Relaxed structures: Im-3m Li(100) on Pm-3n Nb3Pt(100)

9 cells of Li(100) on 4 of Nb3Pt(100), with [010] along [010]; the film is strained by −1.0% and −1.0% in the plane and +1.9% along its normal. The learned potential PET-MAD placed the film on the substrate, for up to three pairs of terminations. DFT then relaxed up to 6 Å on each side of the interface, with the rest of the substrate held and the rest of the film rigid, and the same atoms of each slab alone.

The interface (Li63Nb60Pt20), relaxed in r2SCAN+rVV10:
143
Lattice="10.3182 0 0 0 10.3182 0 0 0 38.4" pbc="T T F"
Nb 5.145 2.563 7.447
Nb 10.304 2.563 7.447
Nb 5.145 7.723 7.447
Nb 10.304 7.723 7.447
Pt 5.155 5.148 8.545
Pt 10.314 5.148 8.545
Pt 5.155 10.307 8.545
Pt 10.314 10.307 8.545
Nb 2.576 3.851 8.648
Nb 7.735 3.851 8.648
Nb 2.576 9.01 8.648
Nb 7.735 9.01 8.648
Nb 2.571 1.307 8.654
Nb 7.73 1.307 8.654
Nb 2.571 6.466 8.654
Nb 7.73 6.466 8.654
Nb 0.001 2.571 9.873
Nb 5.16 2.571 9.873
Nb 0.001 7.73 9.873
Nb 5.16 7.73 9.873
Nb 1.292 5.154 11.11
Nb 3.872 5.157 11.115
Nb 6.451 5.154 11.11
Nb 9.031 5.157 11.115
Nb 1.292 10.313 11.11
Nb 3.872 10.316 11.115
Nb 6.451 10.313 11.11
Nb 9.031 10.316 11.115
Pt 2.583 2.578 11.168
Pt 7.742 2.578 11.168
Pt 2.583 7.737 11.168
Pt 7.742 7.737 11.168
Nb 0.005 2.58 12.462
Nb 5.164 2.58 12.462
Nb 0.005 7.739 12.462
Nb 5.164 7.739 12.462
Pt 0 0 13.711
Pt 5.159 0 13.711
Nb 2.58 1.29 13.711
Nb 7.739 1.29 13.711
Nb 2.58 3.869 13.711
Nb 7.739 3.869 13.711
Pt 0 5.159 13.711
Pt 5.159 5.159 13.711
Nb 2.58 6.449 13.711
Nb 7.739 6.449 13.711
Nb 2.58 9.028 13.711
Nb 7.739 9.028 13.711
Nb 0.003 2.579 15.043
Nb 10.313 7.741 15.049
Nb 5.162 2.582 15.059
Nb 5.155 7.739 15.051
Nb 6.463 0.005 16.249
Nb 1.315 10.316 16.242
Nb 9.03 10.313 16.248
Nb 3.878 0.004 16.269
Pt 2.588 2.57 16.279
Pt 7.739 2.581 16.289
Nb 1.286 5.168 16.272
Nb 3.855 5.161 16.269
Nb 6.445 5.153 16.29
Nb 9.009 5.166 16.274
Pt 2.578 7.749 16.308
Pt 7.727 7.728 16.302
Nb 0.011 2.602 17.646
Nb 5.164 2.601 17.695
Nb 5.138 7.72 17.664
Nb 10.304 7.736 17.666
Pt 0.073 0.007 18.672
Pt 5.221 10.316 18.724
Nb 2.599 1.301 18.793
Nb 7.835 1.267 18.772
Nb 2.519 3.9 18.755
Nb 7.75 3.864 18.808
Pt 5.095 5.161 18.8
Pt 10.261 5.182 18.783
Nb 2.524 6.471 18.809
Nb 2.586 9.042 18.834
Nb 7.758 9.015 18.776
Nb 7.67 6.44 18.852
Li 5.549 2.372 20.314
Li 0.01 2.72 20.293
Li 10.211 7.542 20.311
Li 5.269 7.874 20.288
Li 3.98 0.022 21.045
Li 6.546 10.247 21.122
Li 9.506 10.162 21.057
Li 6.229 4.956 21.225
Li 3.512 3.319 21.287
Li 1.242 5.117 21.308
Li 8.94 5.09 21.32
Li 3.885 5.99 21.313
Li 1.615 1.219 21.808
Li 7.795 7.841 21.845
Li 7.983 2.221 21.878
Li 1.931 8.373 21.859
Li 4.803 8.498 23.028
Li 4.914 1.508 23.127
Li 10.07 3.272 23.833
Li 9.996 6.767 23.846
Li 2.926 3.421 24.032
Li 6.551 3.549 23.986
Li 2.936 6.511 24.043
Li 6.539 6.515 24.025
Li 6.938 10.122 24.007
Li 9.981 10.117 23.965
Li 2.84 10.187 24.162
Li 1.357 1.56 25.882
Li 4.796 1.56 25.882
Li 8.236 1.56 25.882
Li 1.357 4.999 25.882
Li 4.796 4.999 25.882
Li 8.236 4.999 25.882
Li 1.357 8.438 25.882
Li 4.796 8.438 25.882
Li 8.236 8.438 25.882
Li 3.076 3.284 27.598
Li 6.515 3.284 27.598
Li 9.955 3.284 27.598
Li 3.076 6.723 27.598
Li 6.515 6.723 27.598
Li 9.955 6.723 27.598
Li 3.076 10.163 27.598
Li 6.515 10.163 27.598
Li 9.955 10.163 27.598
Li 1.358 1.571 29.316
Li 4.797 1.571 29.316
Li 8.236 1.571 29.316
Li 1.358 5.01 29.316
Li 4.797 5.01 29.316
Li 8.236 5.01 29.316
Li 1.358 8.45 29.316
Li 4.797 8.45 29.316
Li 8.236 8.45 29.316
Li 3.077 3.293 31.197
Li 6.516 3.293 31.197
Li 9.956 3.293 31.197
Li 3.077 6.732 31.197
Li 6.516 6.732 31.197
Li 9.956 6.732 31.197
Li 3.077 10.172 31.197
Li 6.516 10.172 31.197
Li 9.956 10.172 31.197

The strained slab of Im-3m Li(100) alone (Li63), relaxed in r2SCAN+rVV10:
63
Lattice="10.3182 0 0 0 10.3182 0 0 0 24" pbc="T T F"
Li 3.083 3.312 6.684
Li 6.522 3.312 6.684
Li 9.962 3.312 6.684
Li 3.083 6.752 6.684
Li 6.522 6.752 6.684
Li 9.962 6.752 6.684
Li 3.083 10.191 6.684
Li 6.522 10.191 6.684
Li 9.962 10.191 6.684
Li 1.363 1.59 8.566
Li 4.803 1.59 8.566
Li 8.242 1.59 8.566
Li 1.363 5.029 8.566
Li 4.803 5.029 8.566
Li 8.242 5.029 8.566
Li 1.363 8.469 8.566
Li 4.803 8.469 8.566
Li 8.242 8.469 8.566
Li 3.083 3.304 10.285
Li 6.522 3.304 10.285
Li 9.961 3.304 10.285
Li 3.083 6.743 10.285
Li 6.522 6.743 10.285
Li 9.961 6.743 10.285
Li 3.083 10.182 10.285
Li 6.522 10.182 10.285
Li 9.961 10.182 10.285
Li 1.363 1.579 12
Li 4.802 1.579 12
Li 8.242 1.579 12
Li 1.363 5.019 12
Li 4.802 5.019 12
Li 8.242 5.019 12
Li 1.363 8.458 12
Li 4.802 8.458 12
Li 8.242 8.458 12
Li 3.082 3.304 13.716
Li 6.522 3.304 13.716
Li 9.961 3.304 13.716
Li 3.082 6.743 13.716
Li 6.522 6.743 13.716
Li 9.961 6.743 13.716
Li 3.082 10.182 13.716
Li 6.522 10.182 13.716
Li 9.961 10.182 13.716
Li 1.364 1.591 15.435
Li 4.803 1.591 15.435
Li 8.243 1.591 15.435
Li 1.364 5.03 15.435
Li 4.803 5.03 15.435
Li 8.243 5.03 15.435
Li 1.364 8.47 15.435
Li 4.803 8.47 15.435
Li 8.243 8.47 15.435
Li 3.083 3.313 17.316
Li 6.523 3.313 17.316
Li 9.962 3.313 17.316
Li 3.083 6.752 17.316
Li 6.523 6.752 17.316
Li 9.962 6.752 17.316
Li 3.083 10.192 17.316
Li 6.523 10.192 17.316
Li 9.962 10.192 17.316

The interface (Li63Nb60Pt20), relaxed in r2SCAN+rVV10:
143
Lattice="10.3182 0 0 0 10.3182 0 0 0 35.84" pbc="T T F"
Nb 1.264 0.015 6.501
Nb 3.894 0.017 6.503
Nb 6.423 0.015 6.501
Nb 9.053 0.017 6.503
Nb 1.264 5.174 6.501
Nb 3.894 5.176 6.503
Nb 6.423 5.174 6.501
Nb 9.053 5.176 6.503
Pt 2.569 2.593 6.553
Pt 7.728 2.593 6.553
Pt 2.569 7.752 6.553
Pt 7.728 7.752 6.553
Nb 5.152 2.59 7.503
Nb 10.311 2.59 7.503
Nb 5.152 7.749 7.503
Nb 10.311 7.749 7.503
Pt 5.157 0.004 8.984
Pt 10.316 0.004 8.984
Nb 2.575 1.294 8.98
Nb 7.734 1.294 8.98
Nb 2.574 3.88 8.979
Nb 7.733 3.88 8.979
Pt 5.157 5.163 8.984
Pt 10.316 5.163 8.984
Nb 2.575 6.453 8.98
Nb 7.734 6.453 8.98
Nb 2.574 9.039 8.979
Nb 7.733 9.039 8.979
Nb 5.155 2.582 10.164
Nb 10.314 2.582 10.164
Nb 5.155 7.741 10.164
Nb 10.314 7.741 10.164
Nb 1.29 0 11.511
Nb 3.869 0 11.511
Nb 6.449 0 11.511
Nb 9.028 0 11.511
Pt 2.58 2.58 11.511
Pt 7.739 2.58 11.511
Nb 1.29 5.159 11.511
Nb 3.869 5.159 11.511
Nb 6.449 5.159 11.511
Nb 9.028 5.159 11.511
Pt 2.58 7.739 11.511
Pt 7.739 7.739 11.511
Nb 5.162 2.584 12.753
Nb 10.315 2.579 12.761
Nb 5.16 7.744 12.766
Nb 10.317 7.741 12.753
Pt 5.159 0.01 14.043
Pt 0 5.174 14.029
Pt 5.159 5.151 14.028
Pt 0 10.314 14.035
Nb 2.576 1.282 14.122
Nb 7.742 1.282 14.125
Nb 2.572 3.871 14.129
Nb 7.746 3.871 14.132
Nb 2.587 6.443 14.123
Nb 7.73 6.443 14.124
Nb 2.582 9.032 14.128
Nb 7.734 9.032 14.129
Nb 0.003 2.588 15.346
Nb 5.158 2.583 15.33
Nb 0 7.745 15.334
Nb 5.158 7.741 15.356
Nb 1.263 0.027 16.629
Nb 9.056 0.025 16.628
Nb 1.256 5.15 16.618
Nb 3.886 5.183 16.612
Nb 6.43 5.181 16.614
Nb 9.061 5.152 16.618
Nb 3.891 10.305 16.636
Nb 6.426 10.307 16.639
Pt 2.6 2.557 16.697
Pt 7.722 2.559 16.698
Pt 2.561 7.736 16.697
Pt 7.756 7.736 16.697
Nb 5.162 2.61 17.79
Nb 10.315 2.603 17.829
Nb 0 7.753 17.795
Nb 5.162 7.728 17.852
Li 2.581 3.798 18.967
Li 7.734 3.803 18.975
Li 2.472 9.017 19.005
Li 7.848 9.017 19.008
Li 2.455 6.423 19.051
Li 7.862 6.426 19.054
Li 2.662 1.296 19.202
Li 7.668 1.295 19.191
Li 5.156 5.239 19.313
Li 5.159 10.123 19.418
Li 0.001 0.209 19.528
Li -0.001 5.026 19.734
Li 5.187 2.229 20.623
Li 10.315 7.957 20.748
Li 3.768 7.787 21.03
Li 6.513 7.788 21.021
Li 3.54 4.645 21.352
Li 6.759 4.661 21.359
Li 1.495 2.703 21.833
Li 8.775 2.7 21.846
Li 1.863 9.932 22.114
Li 8.424 9.93 22.107
Li 1.619 6.345 22.449
Li 8.672 6.359 22.447
Li 5.139 10.022 22.435
Li 5.141 6.335 22.93
Li 5.136 2.956 23.024
Li 3.421 1.235 24.268
Li 6.86 1.235 24.268
Li 10.299 1.235 24.268
Li 3.421 4.674 24.268
Li 6.86 4.674 24.268
Li 10.299 4.674 24.268
Li 3.421 8.114 24.268
Li 6.86 8.114 24.268
Li 10.299 8.114 24.268
Li 1.7 2.959 25.984
Li 5.14 2.959 25.984
Li 8.579 2.959 25.984
Li 1.7 6.398 25.984
Li 5.14 6.398 25.984
Li 8.579 6.398 25.984
Li 1.7 9.838 25.984
Li 5.14 9.838 25.984
Li 8.579 9.838 25.984
Li 3.421 1.246 27.702
Li 6.861 1.246 27.702
Li 10.3 1.246 27.702
Li 3.421 4.686 27.702
Li 6.861 4.686 27.702
Li 10.3 4.686 27.702
Li 3.421 8.125 27.702
Li 6.861 8.125 27.702
Li 10.3 8.125 27.702
Li 1.701 2.969 29.584
Li 5.141 2.969 29.584
Li 8.58 2.969 29.584
Li 1.701 6.408 29.584
Li 5.141 6.408 29.584
Li 8.58 6.408 29.584
Li 1.701 9.847 29.584
Li 5.141 9.847 29.584
Li 8.58 9.847 29.584
